Relaxed structures: R-3m RbSmSe2(10-14) on P63/mmc AgAlO2(11-20)

3 cells of RbSmSe2(10-14) on 2 of AgAlO2(11-20), with [12-3-1] along [1-100]; the film is strained by +4.7% and −3.3% in the plane and +0.1% along its normal. The learned potential PET-MAD placed the film on the substrate, for up to three pairs of terminations. DFT then relaxed up to 6 Å on each side of the interface, with the rest of the substrate held and the rest of the film rigid, and the same atoms of each slab alone.

The interface (52 Ag, 52 Al, 104 O, 18 Rb, 36 Se and 18 Sm atoms), relaxed in r2SCAN+rVV10:
280
Lattice="-9.9391 0 0 -4.9696 -12.2236 0 0 0 50.4" pbc="T T F"
Ag -11.434 -9.171 7.229
Ag -6.464 -9.171 7.229
Ag -8.437 -3.06 7.23
Ag -3.467 -3.06 7.23
O -11.395 -11.29 7.291
O -6.426 -11.29 7.291
O -11.397 -7.053 7.295
O -6.428 -7.053 7.295
O -8.479 -5.179 7.292
O -3.509 -5.179 7.292
O -8.48 -0.943 7.298
O -3.511 -0.943 7.298
Al -9.938 -6.115 7.594
Al -4.968 -6.115 7.594
Al -9.938 -0.003 7.594
Al -4.968 -0.003 7.594
Al -7.454 -6.113 8.65
Al -2.484 -6.113 8.65
Al -7.454 -0.002 8.648
Al -2.485 -0.002 8.648
Ag -9.037 -9.168 8.726
Ag -4.068 -9.168 8.726
Ag -10.837 -3.057 8.725
Ag -5.867 -3.057 8.725
O -14.016 -11.244 8.812
O -9.047 -11.244 8.812
O -9.048 -7.095 8.813
O -4.078 -7.095 8.813
O -10.829 -5.133 8.811
O -5.86 -5.133 8.811
O -5.86 -0.982 8.814
O -0.89 -0.982 8.814
O -11.578 -11.277 10.193
O -6.609 -11.277 10.193
Ag -11.559 -9.168 10.176
Ag -6.589 -9.168 10.176
O -11.579 -7.061 10.195
O -6.609 -7.061 10.195
O -8.299 -5.166 10.194
O -3.33 -5.166 10.194
Ag -8.316 -3.056 10.176
Ag -3.347 -3.056 10.176
O -8.3 -0.948 10.194
O -3.33 -0.948 10.194
Al -9.94 -6.112 10.269
Al -4.97 -6.112 10.269
Al -4.97 -0.001 10.27
Al -0.001 -0.001 10.27
Ag -9.096 -9.167 11.631
Ag -4.127 -9.167 11.631
Al -7.455 -6.111 11.623
Al -2.485 -6.111 11.623
Ag -10.78 -3.055 11.631
Ag -5.81 -3.055 11.631
Al -7.456 0.001 11.622
Al -2.486 0.001 11.622
O -14.076 -11.268 11.658
O -9.107 -11.268 11.658
O -9.107 -7.068 11.658
O -4.137 -7.068 11.658
O -10.772 -5.157 11.658
O -5.802 -5.157 11.658
O -5.803 -0.955 11.659
O -0.834 -0.955 11.659
O -11.596 -11.27 13.077
O -6.626 -11.27 13.077
Ag -11.596 -9.168 13.077
Ag -6.626 -9.168 13.077
O -11.596 -7.065 13.077
O -6.626 -7.065 13.077
Al -9.939 -6.112 13.077
Al -4.97 -6.112 13.077
O -8.283 -5.158 13.077
O -3.313 -5.158 13.077
Ag -8.283 -3.056 13.077
Ag -3.313 -3.056 13.077
O -8.283 -0.954 13.077
O -3.313 -0.954 13.077
Al -4.97 0 13.077
Al 0 0 13.077
O -14.081 -11.27 14.512
O -9.111 -11.27 14.512
Ag -9.111 -9.168 14.512
Ag -4.141 -9.168 14.512
O -9.111 -7.065 14.512
O -4.141 -7.065 14.512
Al -7.454 -6.112 14.512
Al -2.485 -6.112 14.512
O -10.767 -5.158 14.512
O -5.798 -5.158 14.512
Ag -10.767 -3.056 14.512
Ag -5.798 -3.056 14.512
O -5.798 -0.954 14.512
O -0.828 -0.954 14.512
Al -7.454 0 14.512
Al -2.485 0 14.512
O -11.596 -11.27 15.947
O -6.626 -11.27 15.947
Ag -11.596 -9.168 15.947
Ag -6.626 -9.168 15.947
O -11.596 -7.065 15.947
O -6.626 -7.065 15.947
Al -9.939 -6.112 15.947
Al -4.97 -6.112 15.947
O -8.283 -5.158 15.947
O -3.313 -5.158 15.947
Ag -8.283 -3.056 15.947
Ag -3.313 -3.056 15.947
O -8.283 -0.954 15.947
O -3.313 -0.954 15.947
Al -4.97 0 15.947
Al 0 0 15.947
O -14.081 -11.27 17.381
O -9.111 -11.27 17.381
Ag -9.111 -9.168 17.381
Ag -4.141 -9.168 17.381
O -9.111 -7.065 17.381
O -4.141 -7.065 17.381
Al -7.454 -6.112 17.381
Al -2.485 -6.112 17.381
O -10.767 -5.158 17.381
O -5.798 -5.158 17.381
Ag -10.767 -3.056 17.381
Ag -5.798 -3.056 17.381
O -5.798 -0.954 17.381
O -0.828 -0.954 17.381
Al -7.454 0 17.381
Al -2.485 0 17.381
O -11.596 -11.27 18.816
O -6.626 -11.27 18.816
Ag -11.596 -9.168 18.816
Ag -6.626 -9.168 18.816
O -11.596 -7.065 18.816
O -6.626 -7.065 18.816
Al -9.939 -6.112 18.816
Al -4.97 -6.112 18.816
O -8.283 -5.158 18.816
O -3.313 -5.158 18.816
Ag -8.283 -3.056 18.816
Ag -3.313 -3.056 18.816
O -8.283 -0.954 18.816
O -3.313 -0.954 18.816
Al -4.97 0 18.816
Al 0 0 18.816
Al -12.402 -12.222 20.227
Al -7.442 -12.221 20.246
O -14.047 -11.264 20.211
O -9.097 -11.255 20.236
O -9.126 -7.066 20.248
O -10.792 -5.164 20.248
O -0.815 -0.958 20.231
Ag -9.107 -9.16 20.282
Ag -4.12 -9.158 20.293
O -4.157 -7.057 20.273
Al -7.462 -6.111 20.27
Al -2.511 -6.111 20.275
O -5.815 -5.147 20.258
Ag -10.764 -3.061 20.28
Ag -5.796 -3.05 20.286
O -5.781 -0.944 20.262
Al -14.883 -12.204 21.594
Al -9.884 -12.197 21.648
Al -9.977 -6.118 21.641
O -8.267 -0.988 21.625
O -11.546 -11.282 21.735
O -6.578 -11.259 21.66
Ag -6.596 -9.147 21.698
O -6.644 -7.043 21.698
Al -5.009 -6.093 21.7
O -8.33 -5.175 21.716
O -3.362 -5.141 21.699
Ag -8.271 -3.091 21.748
Ag -3.308 -3.042 21.719
O -3.28 -0.947 21.667
Ag -11.564 -9.162 21.787
O -11.631 -7.051 21.753
O -13.937 -11.169 22.928
Al -7.487 -0.133 23.044
O -8.981 -11.267 23.078
O -9.161 -7.088 23.099
O -10.874 -5.093 23.08
O -0.724 -0.899 23.09
Al -7.324 -12.212 23.168
O -4.142 -7.029 23.187
Al -7.512 -6.106 23.231
Al -2.566 -6.02 23.221
O -5.894 -5.109 23.162
Ag -10.681 -2.993 23.231
O -5.815 -0.91 23.173
Ag -9.099 -9.18 23.25
Ag -4.001 -9.098 23.263
Ag -5.806 -3.031 23.258
Al -14.761 -11.964 24.296
Al -9.999 -6.05 24.316
O -3.231 -1.044 24.44
Al -4.702 -0.126 24.358
O -6.401 -11.219 24.544
Ag -6.502 -9.12 24.501
O -6.595 -7.072 24.494
Al -5.064 -6.083 24.517
O -8.353 -0.746 24.537
O -8.532 -5.149 24.604
O -3.494 -5.117 24.552
Ag -3.271 -3.087 24.614
O -11.451 -6.932 24.806
Ag -8.202 -2.977 24.843
Ag -11.492 -9.303 24.879
O -10.629 -11.359 25.328
Se -13.585 -10.079 26.494
Sm -12.33 -7.124 26.986
Se -5.075 -6.141 27.049
Se -6.853 -2.271 27.138
Rb -8.232 -5.583 27.328
Rb -10.152 -1.359 27.274
Sm -11.094 -11.585 27.405
Rb -6.869 -9.841 27.409
Se -9.93 -8.701 27.514
Se -11.436 -4.414 27.498
Sm -4.255 -3.341 27.588
Se -3.434 -0.583 27.676
Se -12.55 -7.338 30.084
Se -10.989 -11.46 30.373
Rb -14.133 -10.614 30.398
Sm -10.003 -8.642 30.436
Rb -5.797 -6.695 30.421
Se -4.285 -3.4 30.373
Sm -11.533 -4.592 30.466
Rb -7.499 -2.584 30.491
Sm -3.366 -0.485 30.527
Se -7.367 -9.908 30.682
Se -8.952 -5.841 30.683
Se -0.717 -1.713 30.661
Se -9.954 -8.608 33.414
Se -11.611 -4.534 33.414
Se -3.328 -0.459 33.414
Rb -11.514 -11.951 33.612
Sm -7.372 -9.919 33.61
Rb -3.231 -7.877 33.612
Sm -9.029 -5.845 33.61
Rb -4.888 -3.802 33.612
Sm -0.746 -1.77 33.61
Se -4.788 -11.224 33.808
Se -6.445 -7.15 33.808
Se -8.102 -3.075 33.808
Se -7.376 -9.785 36.566
Se -9.033 -5.71 36.566
Se -0.75 -1.636 36.566
Sm -4.794 -11.096 36.761
Rb -10.592 -9.053 36.764
Sm -6.451 -7.021 36.761
Rb -2.31 -4.979 36.764
Sm -8.107 -2.946 36.761
Rb -3.966 -0.904 36.764
Se -3.867 -8.326 36.959
Se -5.524 -4.252 36.959
Se -7.18 -0.177 36.959
Se -4.836 -11.129 39.65
Se -6.493 -7.054 39.65
Se -8.149 -2.98 39.65
Rb -8.009 -10.304 39.876
Sm -3.944 -8.332 39.854
Rb -9.666 -6.229 39.876
Sm -5.6 -4.257 39.854
Rb -1.383 -2.155 39.876
Sm -7.257 -0.183 39.854
Se -11.257 -9.571 39.951
Se -2.974 -5.496 39.951
Se -4.63 -1.422 39.951
Sm -11.193 -9.502 42.689
Se -3.88 -8.278 42.715
Sm -2.91 -5.427 42.689
Se -5.536 -4.203 42.715
Sm -4.567 -1.353 42.689
Se -7.193 -0.129 42.715
Rb -5.46 -11.55 43.168
Se -8.758 -10.851 43.163
Rb -7.116 -7.475 43.168
Se -10.415 -6.777 43.163
Rb -8.773 -3.401 43.168
Se -2.132 -2.702 43.163

The slab of P63/mmc AgAlO2(11-20) alone (52 Ag, 52 Al and 104 O atoms), relaxed in r2SCAN+rVV10:
208
Lattice="-9.9391 0 0 -4.9696 -12.2236 0 0 0 30.72" pbc="T T F"
Ag -11.434 -9.171 6.641
Ag -6.464 -9.171 6.641
Ag -8.437 -3.06 6.643
Ag -3.467 -3.06 6.643
O -11.395 -11.29 6.703
O -6.426 -11.29 6.703
O -11.397 -7.053 6.708
O -6.428 -7.053 6.708
O -8.479 -5.179 6.704
O -3.509 -5.179 6.704
O -8.48 -0.943 6.71
O -3.511 -0.943 6.71
Al -9.938 -6.115 7.006
Al -4.968 -6.115 7.006
Al -9.938 -0.003 7.007
Al -4.968 -0.003 7.007
Ag -9.037 -9.168 8.138
Ag -4.068 -9.168 8.138
Al -7.454 -6.113 8.062
Al -2.484 -6.113 8.062
Ag -10.837 -3.057 8.138
Ag -5.867 -3.057 8.138
Al -7.454 -0.002 8.061
Al -2.485 -0.002 8.061
O -14.016 -11.244 8.225
O -9.047 -11.244 8.225
O -9.048 -7.095 8.225
O -4.078 -7.095 8.225
O -10.829 -5.133 8.223
O -5.86 -5.133 8.223
O -5.86 -0.982 8.226
O -0.89 -0.982 8.226
O -11.578 -11.277 9.606
O -6.609 -11.277 9.606
Ag -11.559 -9.168 9.589
Ag -6.589 -9.168 9.589
O -11.579 -7.061 9.608
O -6.609 -7.061 9.608
O -8.299 -5.166 9.606
O -3.33 -5.166 9.606
Ag -8.316 -3.056 9.588
Ag -3.347 -3.056 9.588
O -8.3 -0.948 9.607
O -3.33 -0.948 9.607
Al -9.94 -6.112 9.682
Al -4.97 -6.112 9.682
Al -4.97 -0.001 9.682
Al -0.001 -0.001 9.682
Ag -9.096 -9.167 11.043
Ag -4.127 -9.167 11.043
Al -7.455 -6.111 11.035
Al -2.485 -6.111 11.035
Ag -10.78 -3.055 11.043
Ag -5.81 -3.055 11.043
Al -7.456 0.001 11.035
Al -2.486 0.001 11.035
O -14.076 -11.268 11.07
O -9.107 -11.268 11.07
O -9.107 -7.068 11.071
O -4.137 -7.068 11.071
O -10.772 -5.157 11.071
O -5.802 -5.157 11.071
O -5.803 -0.955 11.072
O -0.834 -0.955 11.072
O -11.596 -11.27 12.49
O -6.626 -11.27 12.49
Ag -11.596 -9.168 12.49
Ag -6.626 -9.168 12.49
O -11.596 -7.065 12.49
O -6.626 -7.065 12.49
Al -9.939 -6.112 12.49
Al -4.97 -6.112 12.49
O -8.283 -5.158 12.49
O -3.313 -5.158 12.49
Ag -8.283 -3.056 12.49
Ag -3.313 -3.056 12.49
O -8.283 -0.954 12.49
O -3.313 -0.954 12.49
Al -4.97 0 12.49
Al 0 0 12.49
O -14.081 -11.27 13.925
O -9.111 -11.27 13.925
Ag -9.111 -9.168 13.925
Ag -4.141 -9.168 13.925
O -9.111 -7.065 13.925
O -4.141 -7.065 13.925
Al -7.454 -6.112 13.925
Al -2.485 -6.112 13.925
O -10.767 -5.158 13.925
O -5.798 -5.158 13.925
Ag -10.767 -3.056 13.925
Ag -5.798 -3.056 13.925
O -5.798 -0.954 13.925
O -0.828 -0.954 13.925
Al -7.454 0 13.925
Al -2.485 0 13.925
O -11.596 -11.27 15.359
O -6.626 -11.27 15.359
Ag -11.596 -9.168 15.359
Ag -6.626 -9.168 15.359
O -11.596 -7.065 15.359
O -6.626 -7.065 15.359
Al -9.939 -6.112 15.359
Al -4.97 -6.112 15.359
O -8.283 -5.158 15.359
O -3.313 -5.158 15.359
Ag -8.283 -3.056 15.359
Ag -3.313 -3.056 15.359
O -8.283 -0.954 15.359
O -3.313 -0.954 15.359
Al -4.97 0 15.359
Al 0 0 15.359
O -14.081 -11.27 16.794
O -9.111 -11.27 16.794
Ag -9.111 -9.168 16.794
Ag -4.141 -9.168 16.794
O -9.111 -7.065 16.794
O -4.141 -7.065 16.794
Al -7.454 -6.112 16.794
Al -2.485 -6.112 16.794
O -10.767 -5.158 16.794
O -5.798 -5.158 16.794
Ag -10.767 -3.056 16.794
Ag -5.798 -3.056 16.794
O -5.798 -0.954 16.794
O -0.828 -0.954 16.794
Al -7.454 0 16.794
Al -2.485 0 16.794
O -11.596 -11.27 18.228
O -6.626 -11.27 18.228
Ag -11.596 -9.168 18.228
Ag -6.626 -9.168 18.228
O -11.596 -7.065 18.228
O -6.626 -7.065 18.228
Al -9.939 -6.112 18.228
Al -4.97 -6.112 18.228
O -8.283 -5.158 18.228
O -3.313 -5.158 18.228
Ag -8.283 -3.056 18.228
Ag -3.313 -3.056 18.228
O -8.283 -0.954 18.228
O -3.313 -0.954 18.228
Al -4.97 0 18.228
Al 0 0 18.228
O -14.075 -11.268 19.654
O -9.105 -11.268 19.654
Ag -9.098 -9.167 19.673
Ag -4.128 -9.167 19.673
O -9.105 -7.066 19.655
O -4.136 -7.066 19.655
Al -7.454 -6.112 19.681
Al -2.485 -6.112 19.681
O -10.773 -5.156 19.654
O -5.803 -5.156 19.654
Ag -10.78 -3.056 19.673
Ag -5.811 -3.056 19.673
O -5.803 -0.955 19.654
O -0.834 -0.955 19.654
Al -7.454 0 19.681
Al -2.485 0 19.681
Al -9.939 -6.111 21.039
Al -4.97 -6.111 21.039
Al -4.97 0.001 21.039
Al 0 0.001 21.039
O -11.58 -11.273 21.12
O -6.61 -11.273 21.119
Ag -11.562 -9.167 21.135
Ag -6.592 -9.167 21.135
O -11.581 -7.061 21.12
O -6.611 -7.061 21.12
O -8.298 -5.162 21.12
O -3.328 -5.162 21.12
Ag -8.316 -3.055 21.136
Ag -3.346 -3.055 21.136
O -8.298 -0.949 21.12
O -3.329 -0.949 21.12
O -14.021 -11.24 22.495
O -9.051 -11.24 22.495
O -9.052 -7.093 22.496
O -4.082 -7.093 22.496
O -10.826 -5.128 22.495
O -5.857 -5.128 22.495
O -5.856 -0.981 22.496
O -0.887 -0.981 22.496
Ag -9.045 -9.167 22.581
Ag -4.076 -9.167 22.581
Ag -10.832 -3.055 22.581
Ag -5.862 -3.055 22.581
Al -7.455 -6.111 22.653
Al -2.485 -6.111 22.653
Al -7.454 0.001 22.653
Al -2.484 0.001 22.653
Al -9.939 -12.222 23.716
Al -4.969 -12.222 23.716
Al -9.939 -6.11 23.715
Al -4.97 -6.11 23.716
O -11.398 -11.288 24.016
O -6.428 -11.288 24.016
O -11.398 -7.045 24.016
O -6.428 -7.045 24.016
O -8.48 -5.175 24.016
O -3.511 -5.175 24.016
O -8.48 -0.933 24.016
O -3.51 -0.933 24.016
Ag -11.456 -9.166 24.078
Ag -6.486 -9.166 24.078
Ag -8.422 -3.054 24.078
Ag -3.452 -3.054 24.078

The strained slab of R-3m RbSmSe2(10-14) alone (18 Rb, 36 Se and 18 Sm atoms), relaxed in r2SCAN+rVV10:
72
Lattice="-9.9391 0 0 -4.9696 -12.2236 0 0 0 30.24" pbc="T T F"
Se -13.296 -10.332 7.081
Rb -6.6 -9.611 7.058
Se -5.013 -6.258 7.081
Rb -8.257 -5.537 7.058
Se -6.67 -2.183 7.081
Rb -9.913 -1.462 7.058
Sm -10.806 -11.66 7.522
Se -9.796 -8.799 7.481
Sm -12.462 -7.585 7.522
Se -11.453 -4.725 7.481
Sm -4.18 -3.511 7.522
Se -3.17 -0.65 7.481
Se -10.735 -11.6 10.312
Se -12.392 -7.526 10.312
Se -4.109 -3.451 10.312
Rb -13.94 -10.851 10.401
Sm -9.727 -8.748 10.395
Rb -5.658 -6.776 10.401
Sm -11.383 -4.674 10.395
Rb -7.314 -2.701 10.401
Sm -3.101 -0.599 10.395
Se -7.141 -10.016 10.584
Se -8.797 -5.942 10.584
Se -10.454 -1.867 10.584
Se -9.794 -8.746 13.346
Se -11.451 -4.671 13.346
Se -3.168 -0.597 13.346
Rb -11.354 -12.089 13.544
Sm -7.212 -10.056 13.542
Rb -13.01 -8.014 13.544
Sm -8.869 -5.982 13.542
Rb -4.728 -3.94 13.544
Sm -10.525 -1.907 13.542
Se -4.629 -11.362 13.74
Se -6.285 -7.287 13.74
Se -7.942 -3.213 13.74
Se -7.216 -9.922 16.497
Se -8.873 -5.848 16.497
Se -10.529 -1.773 16.497
Sm -4.634 -11.233 16.693
Rb -10.432 -9.191 16.696
Sm -6.291 -7.158 16.693
Rb -2.15 -5.116 16.696
Sm -7.947 -3.084 16.693
Rb -3.806 -1.042 16.696
Se -3.707 -8.464 16.891
Se -5.364 -4.389 16.891
Se -7.02 -0.315 16.891
Se -4.676 -11.266 19.582
Se -6.333 -7.192 19.582
Se -7.989 -3.117 19.582
Rb -7.849 -10.441 19.808
Sm -3.784 -8.469 19.786
Rb -9.506 -6.367 19.808
Sm -5.44 -4.395 19.786
Rb -1.223 -2.292 19.808
Sm -7.097 -0.32 19.786
Se -11.097 -9.708 19.883
Se -2.814 -5.634 19.883
Se -4.471 -1.559 19.883
Sm -11.033 -9.639 22.621
Se -3.72 -8.415 22.647
Sm -2.75 -5.564 22.621
Se -5.376 -4.341 22.647
Sm -4.407 -1.49 22.621
Se -7.033 -0.266 22.647
Rb -5.3 -11.687 23.1
Se -8.598 -10.989 23.095
Rb -6.956 -7.613 23.1
Se -10.255 -6.914 23.095
Rb -8.613 -3.538 23.1
Se -1.972 -2.84 23.095
